Relaxed structures from a DFT study of chd adsorbed on Ru(10-15)

They can include metastable forms and reference structures, such as a clean host or a free molecule. Learned potentials proposed many of the starting structures, and made any amorphous part.

A slab (C6H8Ru80), relaxed in rev-vdW-DF2 with the first 40 atoms held:
94
Lattice="12.5651 0 0 -1.1695 10.7792 0 0 0 25" pbc="T T F"
Ru 6.883 0.747 6
Ru 6.591 3.442 6
Ru 6.299 6.136 6
Ru 6.006 8.831 6
Ru 0.308 0.034 6.134
Ru 0.016 2.728 6.134
Ru -0.276 5.423 6.134
Ru -0.569 8.118 6.134
Ru 4.544 1.856 6.803
Ru 4.252 4.551 6.803
Ru 3.96 7.246 6.803
Ru 3.667 9.941 6.803
Ru 10.535 1.143 6.937
Ru 10.242 3.838 6.937
Ru 9.95 6.533 6.937
Ru 9.657 9.227 6.937
Ru 2.498 0.271 7.607
Ru 2.205 2.966 7.607
Ru 1.913 5.661 7.607
Ru 1.621 8.355 7.607
Ru 8.196 2.252 7.741
Ru 7.903 4.947 7.741
Ru 7.611 7.642 7.741
Ru 7.318 10.337 7.741
Ru 0.159 1.381 8.411
Ru -0.134 4.075 8.411
Ru -0.426 6.77 8.411
Ru -0.718 9.465 8.411
Ru 6.149 0.667 8.544
Ru 5.857 3.362 8.544
Ru 5.564 6.057 8.544
Ru 5.272 8.752 8.544
Ru 10.385 2.49 9.214
Ru 10.092 5.185 9.214
Ru 9.8 7.88 9.214
Ru 9.508 10.574 9.214
Ru 3.81 1.777 9.348
Ru 3.518 4.471 9.348
Ru 3.225 7.166 9.348
Ru 2.933 9.861 9.348
Ru 8.348 0.903 10.006
Ru 8.052 3.601 10.001
Ru 7.763 6.298 10.007
Ru 7.472 8.991 10.011
Ru 1.768 0.194 10.12
Ru 1.475 2.884 10.116
Ru 1.182 5.583 10.115
Ru 0.892 8.273 10.118
Ru 6.002 2.014 10.794
Ru 5.712 4.71 10.795
Ru 5.418 7.405 10.794
Ru 5.127 10.101 10.794
Ru 11.97 1.305 10.946
Ru 11.686 3.991 10.95
Ru 11.387 6.687 10.941
Ru 11.087 9.382 10.941
Ru 3.925 0.425 11.647
Ru 3.641 3.118 11.643
Ru 3.347 5.819 11.645
Ru 3.046 8.511 11.646
Ru 9.627 2.408 11.71
Ru 9.334 5.103 11.717
Ru 9.043 7.793 11.739
Ru 8.749 10.498 11.741
Ru 1.588 1.532 12.324
Ru 1.332 4.234 12.305
Ru 1.008 6.933 12.32
Ru 0.696 9.615 12.323
Ru 7.546 0.817 12.469
Ru 7.254 3.516 12.469
Ru 6.965 6.21 12.471
Ru 6.671 8.904 12.472
Ru 11.625 5.359 13.143
Ru 11.29 8.05 13.085
Ru 11 10.725 13.086
Ru 5.325 1.941 13.23
Ru 11.929 2.657 13.152
Ru 5.032 4.638 13.229
Ru 4.737 7.331 13.232
Ru 4.442 10.025 13.231
H 9.257 2.961 14.471
C 11.241 2.554 15.228
C -0.152 3.354 15.246
C -0.238 4.808 15.202
C 11.052 5.443 15.236
H 8.918 5.117 15.283
C 9.855 3.157 15.383
H 0.675 5.376 15.398
H 0.811 2.907 15.503
H 11.044 6.502 15.531
H 11.348 1.513 15.557
C 9.836 4.665 15.693
H 9.327 2.612 16.185
H 9.783 4.801 16.791

A slab (C6H8Ru80), relaxed in rev-vdW-DF2 with the first 40 atoms held:
94
Lattice="12.5651 0 0 -1.1695 10.7792 0 0 0 25" pbc="T T F"
Ru 6.883 0.747 6
Ru 6.591 3.442 6
Ru 6.299 6.136 6
Ru 6.006 8.831 6
Ru 0.308 0.034 6.134
Ru 0.016 2.728 6.134
Ru -0.276 5.423 6.134
Ru -0.569 8.118 6.134
Ru 4.544 1.856 6.803
Ru 4.252 4.551 6.803
Ru 3.96 7.246 6.803
Ru 3.667 9.941 6.803
Ru 10.535 1.143 6.937
Ru 10.242 3.838 6.937
Ru 9.95 6.533 6.937
Ru 9.657 9.227 6.937
Ru 2.498 0.271 7.607
Ru 2.205 2.966 7.607
Ru 1.913 5.661 7.607
Ru 1.621 8.355 7.607
Ru 8.196 2.252 7.741
Ru 7.903 4.947 7.741
Ru 7.611 7.642 7.741
Ru 7.318 10.337 7.741
Ru 0.159 1.381 8.411
Ru -0.134 4.075 8.411
Ru -0.426 6.77 8.411
Ru -0.718 9.465 8.411
Ru 6.149 0.667 8.544
Ru 5.857 3.362 8.544
Ru 5.564 6.057 8.544
Ru 5.272 8.752 8.544
Ru 10.385 2.49 9.214
Ru 10.092 5.185 9.214
Ru 9.8 7.88 9.214
Ru 9.508 10.574 9.214
Ru 3.81 1.777 9.348
Ru 3.518 4.471 9.348
Ru 3.225 7.166 9.348
Ru 2.933 9.861 9.348
Ru 8.351 0.907 10.01
Ru 8.053 3.596 10.004
Ru 7.76 6.295 10.005
Ru 7.468 8.994 10.005
Ru 1.771 0.188 10.114
Ru 1.48 2.89 10.117
Ru 1.183 5.579 10.119
Ru 0.892 8.274 10.128
Ru 6.004 2.017 10.795
Ru 5.711 4.711 10.794
Ru 5.417 7.404 10.795
Ru 5.127 10.1 10.793
Ru 11.965 1.299 10.944
Ru 11.672 3.994 10.944
Ru 11.392 6.684 10.921
Ru 11.092 9.383 10.936
Ru 3.93 0.429 11.645
Ru 3.639 3.119 11.644
Ru 3.344 5.816 11.649
Ru 3.054 8.512 11.649
Ru 9.627 2.414 11.743
Ru 9.33 5.104 11.715
Ru 9.038 7.792 11.714
Ru 8.753 10.486 11.742
Ru 1.583 1.537 12.315
Ru 1.298 4.203 12.316
Ru 1.006 6.939 12.327
Ru 0.715 9.644 12.319
Ru 7.55 0.821 12.472
Ru 7.257 3.514 12.472
Ru 6.964 6.21 12.469
Ru 6.673 8.907 12.471
Ru 11.906 2.631 13.088
Ru 11.595 5.366 13.133
Ru 11.273 8.056 13.117
Ru 11.026 10.756 13.085
Ru 5.325 1.941 13.232
Ru 5.03 4.636 13.229
Ru 4.747 7.333 13.232
Ru 4.444 10.025 13.229
H 1.454 6.734 14.366
C 10.601 7.287 15.114
C -0.201 5.518 15.192
C 10.987 5.89 15.189
H 9.535 7.526 15.169
C 0.885 6.57 15.335
C 11.587 8.306 15.269
H 10.217 5.154 15.44
H 0.048 4.519 15.562
H 1.12 8.707 15.622
H 11.224 9.297 15.573
C 0.374 7.925 15.832
H 1.686 6.194 15.996
H 0.269 7.872 16.935

A slab (C6H8Ru80), relaxed in rev-vdW-DF2 with the first 40 atoms held:
94
Lattice="12.5651 0 0 -1.1695 10.7792 0 0 0 25" pbc="T T F"
Ru 6.883 0.747 6
Ru 6.591 3.442 6
Ru 6.299 6.136 6
Ru 6.006 8.831 6
Ru 0.308 0.034 6.134
Ru 0.016 2.728 6.134
Ru -0.276 5.423 6.134
Ru -0.569 8.118 6.134
Ru 4.544 1.856 6.803
Ru 4.252 4.551 6.803
Ru 3.96 7.246 6.803
Ru 3.667 9.941 6.803
Ru 10.535 1.143 6.937
Ru 10.242 3.838 6.937
Ru 9.95 6.533 6.937
Ru 9.657 9.227 6.937
Ru 2.498 0.271 7.607
Ru 2.205 2.966 7.607
Ru 1.913 5.661 7.607
Ru 1.621 8.355 7.607
Ru 8.196 2.252 7.741
Ru 7.903 4.947 7.741
Ru 7.611 7.642 7.741
Ru 7.318 10.337 7.741
Ru 0.159 1.381 8.411
Ru -0.134 4.075 8.411
Ru -0.426 6.77 8.411
Ru -0.718 9.465 8.411
Ru 6.149 0.667 8.544
Ru 5.857 3.362 8.544
Ru 5.564 6.057 8.544
Ru 5.272 8.752 8.544
Ru 10.385 2.49 9.214
Ru 10.092 5.185 9.214
Ru 9.8 7.88 9.214
Ru 9.508 10.574 9.214
Ru 3.81 1.777 9.348
Ru 3.518 4.471 9.348
Ru 3.225 7.166 9.348
Ru 2.933 9.861 9.348
Ru 8.349 0.906 10.011
Ru 8.055 3.597 10.006
Ru 7.76 6.296 10.001
Ru 7.471 8.992 10.007
Ru 1.769 0.188 10.118
Ru 1.476 2.889 10.12
Ru 1.183 5.579 10.116
Ru 0.889 8.277 10.116
Ru 6.003 2.017 10.794
Ru 5.71 4.709 10.794
Ru 5.419 7.404 10.795
Ru 5.125 10.099 10.794
Ru 11.964 1.297 10.941
Ru 11.678 3.999 10.946
Ru 11.394 6.686 10.95
Ru 11.095 9.381 10.941
Ru 3.923 0.426 11.646
Ru 3.632 3.12 11.647
Ru 3.348 5.812 11.643
Ru 3.054 8.514 11.645
Ru 9.626 2.413 11.741
Ru 9.335 5.102 11.709
Ru 9.042 7.798 11.718
Ru 8.751 10.488 11.739
Ru 1.573 1.53 12.323
Ru 1.296 4.226 12.324
Ru 1.04 6.929 12.306
Ru 0.715 9.627 12.32
Ru 7.548 0.82 12.472
Ru 7.254 3.511 12.469
Ru 6.962 6.211 12.469
Ru 6.672 8.905 12.471
Ru 11.876 2.64 13.086
Ru 11.334 8.053 13.144
Ru 10.998 10.744 13.085
Ru 5.319 1.94 13.231
Ru 5.033 4.635 13.23
Ru 11.634 5.349 13.151
Ru 4.74 7.332 13.229
Ru 4.444 10.026 13.232
H 8.959 5.678 14.452
C 10.931 5.231 15.222
C -0.453 6.017 15.247
C -0.522 7.471 15.201
C 10.776 8.121 15.241
H 8.637 7.822 15.309
C 9.553 5.85 15.373
H 0.397 8.029 15.392
H 11.024 4.187 15.547
H 0.504 5.559 15.51
H 10.781 9.179 15.541
C 9.554 7.354 15.703
H 9.008 5.303 16.162
H 9.516 7.476 16.803

A slab (C6H8Ru80), relaxed in rev-vdW-DF2 with the first 40 atoms held:
94
Lattice="12.5651 0 0 -1.1695 10.7792 0 0 0 25" pbc="T T F"
Ru 6.883 0.747 6
Ru 6.591 3.442 6
Ru 6.299 6.136 6
Ru 6.006 8.831 6
Ru 0.308 0.034 6.134
Ru 0.016 2.728 6.134
Ru -0.276 5.423 6.134
Ru -0.569 8.118 6.134
Ru 4.544 1.856 6.803
Ru 4.252 4.551 6.803
Ru 3.96 7.246 6.803
Ru 3.667 9.941 6.803
Ru 10.535 1.143 6.937
Ru 10.242 3.838 6.937
Ru 9.95 6.533 6.937
Ru 9.657 9.227 6.937
Ru 2.498 0.271 7.607
Ru 2.205 2.966 7.607
Ru 1.913 5.661 7.607
Ru 1.621 8.355 7.607
Ru 8.196 2.252 7.741
Ru 7.903 4.947 7.741
Ru 7.611 7.642 7.741
Ru 7.318 10.337 7.741
Ru 0.159 1.381 8.411
Ru -0.134 4.075 8.411
Ru -0.426 6.77 8.411
Ru -0.718 9.465 8.411
Ru 6.149 0.667 8.544
Ru 5.857 3.362 8.544
Ru 5.564 6.057 8.544
Ru 5.272 8.752 8.544
Ru 10.385 2.49 9.214
Ru 10.092 5.185 9.214
Ru 9.8 7.88 9.214
Ru 9.508 10.574 9.214
Ru 3.81 1.777 9.348
Ru 3.518 4.471 9.348
Ru 3.225 7.166 9.348
Ru 2.933 9.861 9.348
Ru 8.345 0.904 10.001
Ru 8.055 3.604 10.006
Ru 7.764 6.296 10.011
Ru 7.471 8.989 10.007
Ru 1.767 0.189 10.116
Ru 1.475 2.888 10.116
Ru 1.184 5.578 10.12
Ru 0.891 8.278 10.118
Ru 6.002 2.016 10.793
Ru 5.71 4.711 10.794
Ru 5.419 7.407 10.794
Ru 5.127 10.1 10.795
Ru 11.679 3.988 10.946
Ru 11.38 6.688 10.941
Ru 11.095 9.386 10.941
Ru 11.978 1.305 10.95
Ru 3.932 0.424 11.643
Ru 3.64 3.125 11.645
Ru 3.338 5.817 11.646
Ru 3.048 8.509 11.648
Ru 9.626 2.406 11.71
Ru 9.335 5.097 11.74
Ru 9.042 7.803 11.74
Ru 8.751 10.491 11.717
Ru 1.625 1.538 12.306
Ru 1.296 4.234 12.324
Ru 0.988 6.923 12.323
Ru 0.717 9.612 12.32
Ru 7.547 0.821 12.469
Ru 7.254 3.519 12.469
Ru 6.963 6.211 12.472
Ru 6.672 8.906 12.471
Ru 11.583 5.359 13.086
Ru 11.291 8.034 13.084
Ru 11.05 10.734 13.143
Ru 5.324 1.942 13.228
Ru 11.921 2.658 13.151
Ru 5.028 4.638 13.231
Ru 4.735 7.331 13.231
Ru 4.448 10.025 13.232
H 9.381 1.716 14.454
C 0.23 0.69 15.197
C -0.037 2.122 15.246
C 11.195 2.613 15.22
C 10.544 10.543 15.244
H 8.396 10.338 15.327
H 1.255 0.36 15.382
C 9.999 1.69 15.375
H 0.787 2.788 15.513
H 11.043 3.649 15.543
H 10.796 9.516 15.544
C 10.35 0.23 15.712
H 9.341 2.099 16.162
H 10.348 0.111 16.813

A slab (C6H8Ru80), relaxed in rev-vdW-DF2 with the first 40 atoms held:
94
Lattice="12.5651 0 0 -1.1695 10.7792 0 0 0 25" pbc="T T F"
Ru 6.883 0.747 6
Ru 6.591 3.442 6
Ru 6.299 6.136 6
Ru 6.006 8.831 6
Ru 0.308 0.034 6.134
Ru 0.016 2.728 6.134
Ru -0.276 5.423 6.134
Ru -0.569 8.118 6.134
Ru 4.544 1.856 6.803
Ru 4.252 4.551 6.803
Ru 3.96 7.246 6.803
Ru 3.667 9.941 6.803
Ru 10.535 1.143 6.937
Ru 10.242 3.838 6.937
Ru 9.95 6.533 6.937
Ru 9.657 9.227 6.937
Ru 2.498 0.271 7.607
Ru 2.205 2.966 7.607
Ru 1.913 5.661 7.607
Ru 1.621 8.355 7.607
Ru 8.196 2.252 7.741
Ru 7.903 4.947 7.741
Ru 7.611 7.642 7.741
Ru 7.318 10.337 7.741
Ru 0.159 1.381 8.411
Ru -0.134 4.075 8.411
Ru -0.426 6.77 8.411
Ru -0.718 9.465 8.411
Ru 6.149 0.667 8.544
Ru 5.857 3.362 8.544
Ru 5.564 6.057 8.544
Ru 5.272 8.752 8.544
Ru 10.385 2.49 9.214
Ru 10.092 5.185 9.214
Ru 9.8 7.88 9.214
Ru 9.508 10.574 9.214
Ru 3.81 1.777 9.348
Ru 3.518 4.471 9.348
Ru 3.225 7.166 9.348
Ru 2.933 9.861 9.348
Ru 8.35 0.908 10.003
Ru 8.051 3.606 10
Ru 7.762 6.3 10.026
Ru 7.471 8.991 10.006
Ru 1.768 0.191 10.112
Ru 1.469 2.885 10.113
Ru 1.182 5.583 10.111
Ru 0.893 8.275 10.114
Ru 5.986 2.019 10.79
Ru 5.704 4.708 10.78
Ru 5.417 7.415 10.789
Ru 5.125 10.097 10.795
Ru 11.969 1.296 10.934
Ru 11.677 3.993 10.933
Ru 11.385 6.688 10.933
Ru 11.094 9.384 10.932
Ru 3.918 0.433 11.638
Ru 3.607 3.112 11.616
Ru 3.341 5.815 11.642
Ru 9.636 2.415 11.723
Ru 9.344 5.108 11.732
Ru 9.049 7.804 11.744
Ru 3.047 8.515 11.659
Ru 8.748 10.494 11.746
Ru 1.574 1.53 12.323
Ru 1.288 4.228 12.319
Ru 0.99 6.922 12.327
Ru 0.708 9.617 12.323
Ru 7.555 0.793 12.45
Ru 7.292 3.487 12.488
Ru 6.979 6.219 12.48
Ru 6.68 8.917 12.47
Ru 11.891 2.653 13.08
Ru 11.592 5.346 13.08
Ru 11.301 8.042 13.079
Ru 11.005 10.738 13.08
Ru 4.705 7.366 13.213
Ru 4.447 10.02 13.223
Ru 5.306 1.973 13.261
Ru 4.961 4.676 13.258
H 7.424 6.19 14.455
H 8.52 2.345 14.645
C 7.737 3.119 14.605
C 6.414 2.597 15.025
H 9.154 4.714 15.018
C 5.406 3.6 15.3
C 5.709 5.01 15.251
C 7.149 5.49 15.318
C 8.172 4.361 15.376
H 6.37 1.659 15.602
H 4.474 3.287 15.78
H 4.985 5.651 15.77
H 7.272 6.176 16.176
H 8.301 4.067 16.438
